Relaxed structures from a DFT study of atomic O adsorbed on Mo(110) precovered with 5.3 Br per nm²

They can include metastable forms and reference structures, such as a clean host or a free molecule. Learned potentials proposed many of the starting structures, and made any amorphous part.

A slab (Br6Mo64O), relaxed in rev-vdW-DF2 with the first 32 atoms held:
71
Lattice="10.9074 0 0 -3.6358 10.2836 0 0 0 22.5" pbc="T T F"
Mo 0 0 6
Mo 2.727 0 6
Mo 5.454 0 6
Mo 8.181 0 6
Mo -0.909 2.571 6
Mo 1.818 2.571 6
Mo 4.545 2.571 6
Mo 7.272 2.571 6
Mo -1.818 5.142 6
Mo 0.909 5.142 6
Mo 3.636 5.142 6
Mo 6.363 5.142 6
Mo -2.727 7.713 6
Mo 0 7.713 6
Mo 2.727 7.713 6
Mo 5.454 7.713 6
Mo 0.909 1.285 8.226
Mo 3.636 1.285 8.226
Mo 6.363 1.285 8.226
Mo 9.089 1.285 8.226
Mo 0 3.856 8.226
Mo 2.727 3.856 8.226
Mo 5.454 3.856 8.226
Mo 8.181 3.856 8.226
Mo -0.909 6.427 8.226
Mo 1.818 6.427 8.226
Mo 4.545 6.427 8.226
Mo 7.272 6.427 8.226
Mo -1.818 8.998 8.226
Mo 0.909 8.998 8.226
Mo 3.636 8.998 8.226
Mo 6.363 8.998 8.226
Mo 4.548 2.563 10.435
Mo 7.279 2.579 10.442
Mo 9.98 2.574 10.445
Mo 3.632 5.121 10.45
Mo 9.087 5.122 10.444
Mo -2.715 7.715 10.428
Mo 2.731 7.729 10.438
Mo 4.535 10.277 10.439
Mo 2.727 0.001 10.531
Mo 5.448 0.015 10.492
Mo 1.816 2.572 10.5
Mo 0.901 5.15 10.461
Mo 6.365 5.136 10.462
Mo -0.006 7.719 10.489
Mo 5.463 7.706 10.462
Mo -3.617 10.28 10.479
Mo 0.857 1.312 12.634
Mo 6.401 1.254 12.61
Mo 9.033 1.305 12.591
Mo 2.878 3.786 12.642
Mo 8.237 3.834 12.632
Mo 5.436 3.9 12.613
Mo 1.823 6.408 12.615
Mo 7.31 6.395 12.596
Mo -0.933 6.459 12.608
Mo 4.531 6.477 12.587
Mo 6.428 8.905 12.605
Mo 3.614 9.009 12.638
Mo -0.041 3.921 12.684
Mo 1.053 8.854 12.69
Mo 3.59 1.345 12.766
Mo -1.9 9.017 12.777
O 2.144 0.409 13.876
Br 6.925 4.724 14.738
Br 1.688 4.813 14.736
Br 4.896 8.126 14.749
Br 5.127 0.608 14.81
Br -0.611 2.091 14.775
Br -0.634 7.862 14.813

A slab (Br6Mo64O), relaxed in rev-vdW-DF2 with the first 32 atoms held:
71
Lattice="10.9074 0 0 -3.6358 10.2836 0 0 0 22.5" pbc="T T F"
Mo 0 0 6
Mo 2.727 0 6
Mo 5.454 0 6
Mo 8.181 0 6
Mo -0.909 2.571 6
Mo 1.818 2.571 6
Mo 4.545 2.571 6
Mo 7.272 2.571 6
Mo -1.818 5.142 6
Mo 0.909 5.142 6
Mo 3.636 5.142 6
Mo 6.363 5.142 6
Mo -2.727 7.713 6
Mo 0 7.713 6
Mo 2.727 7.713 6
Mo 5.454 7.713 6
Mo 0.909 1.285 8.226
Mo 3.636 1.285 8.226
Mo 6.363 1.285 8.226
Mo 9.089 1.285 8.226
Mo 0 3.856 8.226
Mo 2.727 3.856 8.226
Mo 5.454 3.856 8.226
Mo 8.181 3.856 8.226
Mo -0.909 6.427 8.226
Mo 1.818 6.427 8.226
Mo 4.545 6.427 8.226
Mo 7.272 6.427 8.226
Mo -1.818 8.998 8.226
Mo 0.909 8.998 8.226
Mo 3.636 8.998 8.226
Mo 6.363 8.998 8.226
Mo 4.563 2.546 10.435
Mo 7.282 2.576 10.44
Mo 9.97 2.582 10.418
Mo -1.811 5.146 10.4
Mo -2.704 7.703 10.419
Mo 2.714 7.722 10.413
Mo 0 0.005 10.478
Mo 5.455 0.006 10.515
Mo 8.168 0.014 10.507
Mo 1.823 2.562 10.473
Mo 0.9 5.144 10.465
Mo 3.633 5.138 10.478
Mo 6.374 5.139 10.459
Mo 0 7.713 10.48
Mo 5.452 7.719 10.469
Mo -0.886 10.27 10.517
Mo 0.801 1.347 12.593
Mo 2.827 3.771 12.608
Mo 8.266 3.83 12.552
Mo 0.008 3.892 12.62
Mo 5.44 3.874 12.633
Mo -0.979 6.447 12.582
Mo 7.28 6.383 12.62
Mo 4.47 6.476 12.589
Mo 6.486 8.909 12.584
Mo 9.129 1.249 12.733
Mo 6.32 1.42 12.673
Mo 1.828 6.393 12.662
Mo 1.077 8.826 12.681
Mo -1.88 9.016 12.747
Mo 3.655 8.96 12.666
Mo 3.59 1.322 12.75
O 2.068 0.458 13.845
Br 1.527 4.658 14.73
Br 5.755 5.595 14.717
Br 5.035 0.361 14.76
Br 7.979 2.534 14.788
Br -0.742 7.801 14.818
Br 5.221 9.486 14.78

A slab (Br6Mo64O), relaxed in rev-vdW-DF2 with the first 32 atoms held:
71
Lattice="10.9074 0 0 -3.6358 10.2836 0 0 0 22.5" pbc="T T F"
Mo 0 0 6
Mo 2.727 0 6
Mo 5.454 0 6
Mo 8.181 0 6
Mo -0.909 2.571 6
Mo 1.818 2.571 6
Mo 4.545 2.571 6
Mo 7.272 2.571 6
Mo -1.818 5.142 6
Mo 0.909 5.142 6
Mo 3.636 5.142 6
Mo 6.363 5.142 6
Mo -2.727 7.713 6
Mo 0 7.713 6
Mo 2.727 7.713 6
Mo 5.454 7.713 6
Mo 0.909 1.285 8.226
Mo 3.636 1.285 8.226
Mo 6.363 1.285 8.226
Mo 9.089 1.285 8.226
Mo 0 3.856 8.226
Mo 2.727 3.856 8.226
Mo 5.454 3.856 8.226
Mo 8.181 3.856 8.226
Mo -0.909 6.427 8.226
Mo 1.818 6.427 8.226
Mo 4.545 6.427 8.226
Mo 7.272 6.427 8.226
Mo -1.818 8.998 8.226
Mo 0.909 8.998 8.226
Mo 3.636 8.998 8.226
Mo 6.363 8.998 8.226
Mo 5.462 0.013 10.449
Mo 8.161 0.009 10.422
Mo 3.634 5.12 10.442
Mo 2.731 7.724 10.441
Mo 0.012 0.001 10.485
Mo 2.752 0.002 10.46
Mo 1.805 2.572 10.492
Mo 4.541 2.561 10.457
Mo 7.279 2.576 10.455
Mo 9.992 2.57 10.482
Mo 0.908 5.147 10.463
Mo 6.366 5.129 10.457
Mo 9.087 5.127 10.462
Mo -2.716 7.729 10.483
Mo 0.004 7.727 10.472
Mo 5.468 7.707 10.483
Mo 1.021 1.195 12.645
Mo 6.443 1.239 12.609
Mo 9.024 1.3 12.623
Mo 5.428 3.946 12.615
Mo 8.196 3.871 12.646
Mo -0.843 6.365 12.601
Mo 1.85 6.398 12.592
Mo 4.547 6.454 12.601
Mo 3.568 9.009 12.607
Mo 6.263 8.991 12.626
Mo 3.562 1.336 12.653
Mo 2.841 3.803 12.651
Mo -0.054 3.915 12.72
Mo 7.339 6.402 12.68
Mo 0.936 8.929 12.66
Mo -1.899 9.014 12.753
O 7.572 8.076 13.844
Br -0.412 1.971 14.721
Br 4.987 0.696 14.759
Br 6.895 4.628 14.797
Br 1.693 4.824 14.76
Br -0.495 7.925 14.754
Br 4.572 8.038 14.8

A slab (Br6Mo64O), relaxed in rev-vdW-DF2 with the first 32 atoms held:
71
Lattice="10.9074 0 0 -3.6358 10.2836 0 0 0 22.5" pbc="T T F"
Mo 0 0 6
Mo 2.727 0 6
Mo 5.454 0 6
Mo 8.181 0 6
Mo -0.909 2.571 6
Mo 1.818 2.571 6
Mo 4.545 2.571 6
Mo 7.272 2.571 6
Mo -1.818 5.142 6
Mo 0.909 5.142 6
Mo 3.636 5.142 6
Mo 6.363 5.142 6
Mo -2.727 7.713 6
Mo 0 7.713 6
Mo 2.727 7.713 6
Mo 5.454 7.713 6
Mo 0.909 1.285 8.226
Mo 3.636 1.285 8.226
Mo 6.363 1.285 8.226
Mo 9.089 1.285 8.226
Mo 0 3.856 8.226
Mo 2.727 3.856 8.226
Mo 5.454 3.856 8.226
Mo 8.181 3.856 8.226
Mo -0.909 6.427 8.226
Mo 1.818 6.427 8.226
Mo 4.545 6.427 8.226
Mo 7.272 6.427 8.226
Mo -1.818 8.998 8.226
Mo 0.909 8.998 8.226
Mo 3.636 8.998 8.226
Mo 6.363 8.998 8.226
Mo 5.46 0.002 10.401
Mo 8.187 0.008 10.449
Mo 6.39 5.149 10.447
Mo 9.074 5.152 10.45
Mo 5.439 7.701 10.432
Mo -3.622 10.262 10.444
Mo 1.829 2.582 10.481
Mo 4.553 2.577 10.471
Mo 7.276 2.562 10.457
Mo 9.995 2.571 10.474
Mo 0.899 5.135 10.467
Mo 3.65 5.145 10.453
Mo -2.704 7.713 10.499
Mo -0.003 7.718 10.482
Mo 2.719 7.716 10.469
Mo -0.915 10.277 10.482
Mo 6.421 1.237 12.624
Mo 3.802 1.254 12.609
Mo 9.128 1.264 12.596
Mo -0.073 3.892 12.599
Mo 5.386 3.864 12.595
Mo 1.884 6.388 12.614
Mo 4.618 6.371 12.632
Mo 7.195 6.463 12.604
Mo 3.596 8.974 12.597
Mo 6.383 9.001 12.586
Mo 0.887 9.062 12.61
Mo 0.925 1.297 12.67
Mo 8.164 3.817 12.684
Mo 2.665 3.858 12.737
Mo -0.831 6.398 12.699
Mo -1.829 9.053 12.724
O 1.175 2.973 13.858
Br 8.32 5.548 14.748
Br 3.381 7.318 14.741
Br 7.841 1.929 14.789
Br 4.12 2.89 14.759
Br -0.286 8.161 14.775
Br -3.371 9.961 14.794
